Relaxed structures: YPt6B2

In YPt6B2, one B atom in 6 was replaced by C, Cl or Ga. All runs used one cell of 27 atoms, in which the atoms and the lattice relaxed.

YPt6B2 (P-31m), relaxed in r2SCAN:
{"group": "P-31m", "cell": {"a": 5.548, "c": 5.521}, "sites": [["B", "2d", "1/3", "2/3", 0.5], ["Pt", "6k", 0, 0.4998, 0.2452], ["Y", "1a", 0, 0, 0]]}

YPt6B2 (P-31m), relaxed in PBEsol:
{"group": "P-31m", "cell": {"a": 5.515, "c": 5.497}, "sites": [["B", "2d", "1/3", "2/3", 0.5], ["Pt", "6k", 0, 0.4999, 0.2442], ["Y", "1a", 0, 0, 0]]}

YPt6B2 (P-31m), relaxed in r2SCAN+SOC:
{"group": "P-31m", "cell": {"a": 5.54, "c": 5.516}, "sites": [["B", "2d", "1/3", "2/3", 0.5], ["Pt", "6k", 0, 0.4997, 0.245], ["Y", "1a", 0, 0, 0]]}

YPt6B2 (P-31m), relaxed in HISS:
{"group": "P-31m", "cell": {"a": 5.527, "c": 5.479}, "sites": [["B", "2d", "1/3", "2/3", 0.5], ["Pt", "6k", 0, 0.4996, 0.2461], ["Y", "1a", 0, 0, 0]]}

YPt6B2 (P-31m), relaxed in HSE06:
{"group": "P-31m", "cell": {"a": 5.54, "c": 5.499}, "sites": [["B", "2d", "1/3", "2/3", 0.5], ["Pt", "6k", 0, 0.4996, 0.2458], ["Y", "1a", 0, 0, 0]]}

C substituting for B in YPt6B2 (P-31m), 1 in 6, relaxed in r2SCAN:
{"group": "R32", "cell": {"a": 9.612, "c": 16.523}, "sites": [["B", "6c", 0, 0, 0.1676], ["B", "9e", 0, 0.3359, 0.5], ["C", "3b", 0, 0, 0.5], ["Pt", "18f", 0.0001, 0.1656, 0.4164], ["Pt", "18f", 0.0002, 0.1671, 0.2527], ["Pt", "18f", 0.0007, 0.1668, 0.0821], ["Y", "9d", 0, 0.6677, 0]]}

C substituting for B in YPt6B2 (P-31m), 1 in 6, relaxed in PBEsol:
{"group": "R32", "cell": {"a": 9.555, "c": 16.444}, "sites": [["B", "6c", 0, 0, 0.3323], ["B", "9d", 0, 0.3361, 0], ["C", "3a", 0, 0, 0], ["Pt", "18f", 0, 0.1655, 0.0837], ["Pt", "18f", 0.0003, 0.1672, 0.7531], ["Pt", "18f", 0.0008, 0.1669, 0.5818], ["Y", "9e", 0, 0.6676, 0.5]]}

C substituting for B in YPt6B2 (P-31m), 1 in 6, relaxed in HSE06:
{"group": "R32", "cell": {"a": 9.597, "c": 16.452}, "sites": [["B", "6c", 0, 0, 0.3323], ["B", "9d", 0, 0.3359, 0], ["C", "3a", 0, 0, 0], ["Pt", "18f", 0.0002, 0.1654, 0.9167], ["Pt", "18f", 0.0003, 0.1672, 0.7526], ["Pt", "18f", 0.0006, 0.1668, 0.5823], ["Y", "9e", 0, 0.6678, 0.5]]}

Cl substituting for B in YPt6B2 (P-31m), 1 in 6, relaxed in r2SCAN:
27
Lattice="5.554 0 5.4878 -2.7802 4.8022 5.4907 -2.7802 -4.8022 5.4907" pbc="T T T"
Cl -0.016 0.161 2.759
Pt -1.438 -2.354 4.157
Pt 2.81 0.137 4.166
Pt -1.395 2.604 4.174
Y -2.779 -4.679 5.517
Y -0.034 0.123 5.492
Pt 1.352 -2.265 6.839
Pt -1.418 -2.199 6.835
Pt 2.711 0.137 6.84
Pt 1.384 2.53 6.846
Pt -2.79 0.063 6.85
Pt -1.375 2.448 6.853
B -0.084 -3.012 8.247
B 2.748 -1.486 8.249
B -0.006 3.316 8.248
B -2.796 1.611 8.25
B 2.825 1.791 8.251
Pt -1.42 -2.199 9.649
Pt -2.803 0.063 9.65
Pt 2.71 0.133 9.645
Pt 1.357 -2.272 9.651
Pt -1.379 2.449 9.651
Pt 1.389 2.538 9.658
Y -0.019 0.096 10.994
Pt 1.382 -2.199 12.339
Pt -2.749 0.133 12.343
Pt 1.34 2.449 12.337

Cl substituting for B in YPt6B2 (P-31m), 1 in 6, relaxed in PBEsol:
27
Lattice="5.5121 0 5.4603 -2.7611 4.7712 5.4652 -2.7611 -4.7712 5.4652" pbc="T T T"
Cl -0.017 0.164 2.747
Pt -1.421 -2.33 4.145
Pt 2.78 0.134 4.148
Pt -1.377 2.579 4.152
Y -2.761 -4.649 5.486
Y -0.034 0.122 5.472
Pt 1.341 -2.251 6.803
Pt -1.417 -2.192 6.806
Pt -2.773 0.063 6.822
Pt 2.699 0.134 6.805
Pt -1.373 2.442 6.813
Pt 1.373 2.514 6.806
B -0.083 -2.998 8.207
B 2.727 -1.476 8.212
B -2.778 1.609 8.211
B 2.801 1.773 8.211
B -0.01 3.295 8.206
Pt 1.344 -2.258 9.612
Pt -1.421 -2.194 9.601
Pt -2.783 0.063 9.601
Pt 2.698 0.133 9.608
Pt -1.376 2.443 9.61
Pt 1.376 2.52 9.615
Y -0.022 0.096 10.942
Pt 1.377 -2.194 12.283
Pt -2.742 0.133 12.275
Pt 1.332 2.443 12.273

Cl substituting for B in YPt6B2 (P-31m), 1 in 6, relaxed in HSE06:
27
Lattice="5.5431 0 5.4592 -2.7796 4.7939 5.4671 -2.7796 -4.7939 5.4671" pbc="T T T"
Cl -0.018 0.17 2.747
Pt -1.434 -2.344 4.135
Pt 2.797 0.136 4.142
Pt -1.394 2.593 4.154
Y -2.777 -4.671 5.482
Y -0.038 0.123 5.478
Pt 1.348 -2.262 6.809
Pt -1.421 -2.201 6.806
Pt -2.792 0.065 6.823
Pt 2.711 0.136 6.811
Pt -1.381 2.45 6.826
Pt 1.376 2.526 6.818
B -0.088 -3.007 8.207
B 2.74 -1.484 8.209
B -2.797 1.607 8.214
B 2.815 1.787 8.213
B -0.012 3.31 8.211
Pt 1.352 -2.267 9.602
Pt -1.423 -2.201 9.599
Pt -2.803 0.065 9.604
Pt 2.707 0.132 9.598
Pt -1.386 2.451 9.606
Pt 1.38 2.532 9.611
Y -0.026 0.092 10.943
Pt 1.372 -2.201 12.287
Pt -2.759 0.132 12.289
Pt 1.334 2.451 12.281

Ga substituting for B in YPt6B2 (P-31m), 1 in 6, relaxed in r2SCAN:
{"group": "R32", "cell": {"a": 9.628, "c": 17.009}, "sites": [["B", "6c", 0, 0, 0.1618], ["B", "9e", 0, 0.3248, 0.5], ["Ga", "3b", 0, 0, 0.5], ["Pt", "18f", 0.0016, 0.1767, 0.4023], ["Pt", "18f", 0.0018, 0.167, 0.7555], ["Pt", "18f", 0.0023, 0.1683, 0.9197], ["Y", "9d", 0, 0.6692, 0]]}

Ga substituting for B in YPt6B2 (P-31m), 1 in 6, relaxed in PBEsol:
{"group": "R32", "cell": {"a": 9.549, "c": 16.991}, "sites": [["B", "6c", 0, 0, 0.1611], ["B", "9e", 0, 0.3209, 0.5], ["Ga", "3b", 0, 0, 0.5], ["Pt", "18f", 0.0007, 0.1667, 0.7563], ["Pt", "18f", 0.0018, 0.1686, 0.9202], ["Pt", "18f", 0.0022, 0.1759, 0.4006], ["Y", "9d", 0, 0.6698, 0]]}

Ga substituting for B in YPt6B2 (P-31m), 1 in 6, relaxed in r2SCAN+SOC:
{"group": "R32", "cell": {"a": 9.607, "c": 17.018}, "sites": [["B", "6c", 0, 0, 0.3383], ["B", "9d", 0, 0.3236, 0], ["Ga", "3a", 0, 0, 0], ["Pt", "18f", 0.0013, 0.1669, 0.2557], ["Pt", "18f", 0.0016, 0.1763, 0.9019], ["Pt", "18f", 0.002, 0.1683, 0.4198], ["Y", "9e", 0, 0.6694, 0.5]]}

Ga substituting for B in YPt6B2 (P-31m), 1 in 6, relaxed in HISS:
{"group": "R32", "cell": {"a": 9.612, "c": 16.844}, "sites": [["B", "6c", 0, 0, 0.338], ["B", "9d", 0, 0.3282, 0], ["Ga", "3a", 0, 0, 0], ["Pt", "18f", 0.0014, 0.1778, 0.9034], ["Pt", "18f", 0.0029, 0.1671, 0.2553], ["Pt", "18f", 0.0033, 0.1682, 0.4195], ["Y", "9e", 0, 0.6688, 0.5]]}

Ga substituting for B in YPt6B2 (P-31m), 1 in 6, relaxed in HSE06:
{"group": "R32", "cell": {"a": 9.626, "c": 16.929}, "sites": [["B", "6c", 0, 0, 0.3383], ["B", "9d", 0, 0.3265, 0], ["Ga", "3a", 0, 0, 0], ["Pt", "18f", 0.0017, 0.1775, 0.9026], ["Pt", "18f", 0.0023, 0.167, 0.2557], ["Pt", "18f", 0.0029, 0.1683, 0.4197], ["Y", "9e", 0, 0.6691, 0.5]]}
